Relaxed point defects in HfYBe2Si2 (P-3m1)

Each is one defect in a periodic cell, named by the atoms that it adds and removes. Nearby atoms may have rearranged, and its site needn't be the most stable one. Unless it was free, the lattice is the bulk crystal's, which may come from another functional.

One Y vacancy (Be18Hf9Si18Y8), relaxed in r2SCAN:
53
Lattice="5.6534 -3.264 -7.6345 0 6.528 -7.6345 5.6534 3.264 7.6345" pbc="T T T"
Hf 5.653 3.264 -15.26
Si 5.653 -1.081 -9.424
Si 3.774 2.179 -9.407
Si 7.533 2.179 -9.407
Si 1.89 5.437 -9.424
Si 5.653 5.434 -9.407
Si 9.417 5.437 -9.424
Be 5.653 1.09 -9.317
Be 3.771 4.351 -9.317
Be 7.536 4.351 -9.317
Hf 5.653 3.264 -7.644
Be 5.653 -1.09 -5.952
Be 1.883 5.441 -5.952
Be 9.424 5.441 -5.952
Be 3.767 2.175 -5.908
Be 7.539 2.175 -5.908
Be 5.653 5.442 -5.908
Si 5.653 1.081 -5.845
Si 3.763 4.355 -5.845
Si 7.544 4.355 -5.845
Y 3.767 0.003 -3.817
Y 7.54 0.003 -3.817
Y 1.886 3.261 -3.817
Y 5.653 3.264 -3.82
Y 9.421 3.261 -3.817
Y 3.772 6.528 -3.817
Y 7.534 6.528 -3.817
Si 3.771 2.177 -1.792
Si 7.536 2.177 -1.792
Si 5.653 5.438 -1.792
Be 1.886 1.089 -1.726
Be 5.653 1.078 -1.713
Be 9.421 1.089 -1.726
Be 3.76 4.357 -1.713
Be 7.547 4.357 -1.713
Be 5.653 7.614 -1.726
Hf 3.776 0.012 0
Hf 7.531 0.012 0
Hf 1.898 3.264 0
Hf 5.653 3.264 0
Hf 9.409 3.264 0
Hf 3.776 6.516 0
Hf 7.531 6.516 0
Be 3.76 2.171 1.713
Be 7.547 2.171 1.713
Be 5.653 5.45 1.713
Si 1.88 1.085 1.773
Si 5.653 1.09 1.792
Si 9.427 1.085 1.773
Si 3.771 4.351 1.792
Si 7.536 4.351 1.792
Si 5.653 7.622 1.773
Y 5.653 3.264 3.82

One Hf vacancy (Be18Hf8Si18Y9), relaxed in r2SCAN:
53
Lattice="5.6534 -3.264 -7.6345 0 6.528 -7.6345 5.6534 3.264 7.6345" pbc="T T T"
Y 5.653 3.264 -11.566
Si 3.781 2.183 -9.47
Si 7.526 2.183 -9.47
Si 5.653 5.426 -9.47
Be 5.653 1.096 -9.392
Be 3.776 4.348 -9.392
Be 7.531 4.348 -9.392
Si 5.653 -1.065 -9.312
Si 1.904 5.429 -9.312
Si 9.403 5.429 -9.312
Hf 3.717 0.089 -7.634
Hf 1.936 3.175 -7.634
Hf 5.653 3.264 -7.637
Be 5.653 -1.095 -6.053
Be 1.878 5.443 -6.053
Be 9.428 5.443 -6.053
Be 3.766 2.174 -5.907
Be 7.541 2.174 -5.907
Be 5.653 5.444 -5.907
Si 5.653 1.086 -5.849
Si 3.767 4.353 -5.849
Si 7.54 4.353 -5.849
Y 3.755 -0.023 -3.817
Y 7.551 -0.023 -3.817
Y 1.858 3.264 -3.817
Y 5.653 3.264 -3.817
Y 9.449 3.264 -3.817
Y 3.755 6.551 -3.817
Y 7.551 6.551 -3.817
Si 3.767 2.175 -1.786
Si 7.54 2.175 -1.786
Si 5.653 5.442 -1.786
Be 5.653 1.084 -1.728
Be 3.766 4.354 -1.728
Be 7.541 4.354 -1.728
Be 1.878 1.084 -1.582
Be 9.428 1.084 -1.582
Be 5.653 7.623 -1.582
Hf 3.872 0 0
Hf 7.435 0 0
Hf 5.653 3.264 0.002
Hf 1.936 3.353 0
Hf 3.717 6.439 0
Si 1.904 1.099 1.677
Si 9.403 1.099 1.677
Si 5.653 7.593 1.677
Si 5.653 1.102 1.836
Be 3.776 2.18 1.757
Be 7.531 2.18 1.757
Si 3.781 4.345 1.836
Si 7.526 4.345 1.836
Be 5.653 5.432 1.757
Y 5.653 3.264 3.931

One Be vacancy (Be17Hf9Si18Y9), relaxed in r2SCAN:
53
Lattice="5.6534 -3.264 -7.6345 0 6.528 -7.6345 5.6534 3.264 7.6345" pbc="T T T"
Y 5.653 3.246 -11.458
Si 5.653 -1.088 -9.379
Si 3.77 2.175 -9.411
Si 7.537 2.175 -9.411
Si 1.884 5.441 -9.411
Si 5.653 5.44 -9.413
Si 9.423 5.441 -9.411
Be 5.653 1.083 -9.335
Be 3.772 4.354 -9.347
Be 7.535 4.354 -9.347
Hf 5.653 3.258 -7.617
Hf 3.764 6.531 -7.617
Hf 7.543 6.531 -7.617
Si 5.653 1.028 -5.877
Be 3.782 2.171 -5.916
Be 7.524 2.171 -5.916
Be 5.653 5.44 -5.912
Be 1.887 5.454 -5.916
Be 9.42 5.454 -5.916
Si 3.764 4.349 -5.846
Si 7.543 4.349 -5.846
Y 3.754 0.009 -3.824
Y 7.553 0.009 -3.824
Y 5.653 3.237 -3.834
Y 1.882 3.263 -3.809
Y 9.425 3.263 -3.809
Y 3.745 6.542 -3.834
Y 7.561 6.542 -3.834
Si 3.768 2.176 -1.777
Si 7.539 2.176 -1.777
Si 5.653 5.44 -1.806
Be 1.88 1.09 -1.701
Be 5.653 1.085 -1.713
Be 9.427 1.09 -1.701
Be 3.774 4.355 -1.726
Be 7.532 4.355 -1.726
Be 5.653 7.61 -1.726
Hf 1.91 3.279 0.013
Hf 5.653 3.269 0.003
Hf 9.397 3.279 0.013
Hf 3.773 6.526 0.003
Hf 7.534 6.526 0.003
Hf 5.653 9.762 0.013
Be 3.758 2.167 1.718
Be 7.549 2.167 1.718
Be 5.653 5.44 1.719
Si 1.832 1.118 1.757
Si 5.653 1.094 1.789
Si 9.475 1.118 1.757
Si 3.773 4.354 1.792
Si 7.534 4.354 1.792
Si 5.653 7.611 1.792
Y 5.653 3.267 3.825

One Si vacancy (Be18Hf9Si17Y9), relaxed in r2SCAN:
53
Lattice="5.6534 -3.264 -7.6345 0 6.528 -7.6345 5.6534 3.264 7.6345" pbc="T T T"
Y 5.653 3.235 -11.461
Si 5.653 -1.088 -9.419
Be 5.653 1.082 -9.355
Si 3.781 2.2 -9.425
Si 7.525 2.2 -9.425
Si 1.912 5.439 -9.425
Si 9.395 5.439 -9.425
Be 3.817 4.38 -9.329
Be 7.49 4.38 -9.329
Hf 5.653 3.215 -7.624
Hf 1.891 3.268 -7.637
Hf 9.415 3.268 -7.637
Be 5.653 5.44 -5.976
Be 5.653 -1.088 -5.914
Be 3.77 2.175 -5.922
Be 7.537 2.175 -5.922
Si 3.772 4.354 -5.854
Si 7.535 4.354 -5.854
Be 1.884 5.441 -5.922
Be 9.423 5.441 -5.922
Si 5.653 1.078 -5.842
Y 3.744 0.015 -3.827
Y 7.563 0.015 -3.827
Y 1.882 3.263 -3.811
Y 5.653 3.254 -3.816
Y 9.424 3.263 -3.811
Y 3.76 6.533 -3.816
Y 7.546 6.533 -3.816
Si 3.784 2.153 -1.79
Si 7.523 2.153 -1.79
Si 5.653 5.44 -1.786
Be 5.653 1.033 -1.694
Be 1.88 1.091 -1.721
Be 9.427 1.091 -1.721
Be 3.763 4.348 -1.725
Be 7.544 4.348 -1.725
Be 5.653 7.623 -1.725
Hf 3.726 0.025 0.011
Hf 7.58 0.025 0.011
Hf 1.889 3.267 -0.003
Hf 5.653 3.256 -0.002
Hf 9.418 3.267 -0.003
Hf 5.653 9.787 -0.003
Be 3.767 2.176 1.712
Be 7.539 2.176 1.712
Be 5.653 5.44 1.694
Si 1.876 1.093 1.792
Si 5.653 1.084 1.781
Si 9.431 1.093 1.792
Si 3.772 4.354 1.779
Si 7.535 4.354 1.779
Si 5.653 7.612 1.779
Y 5.653 3.266 3.823
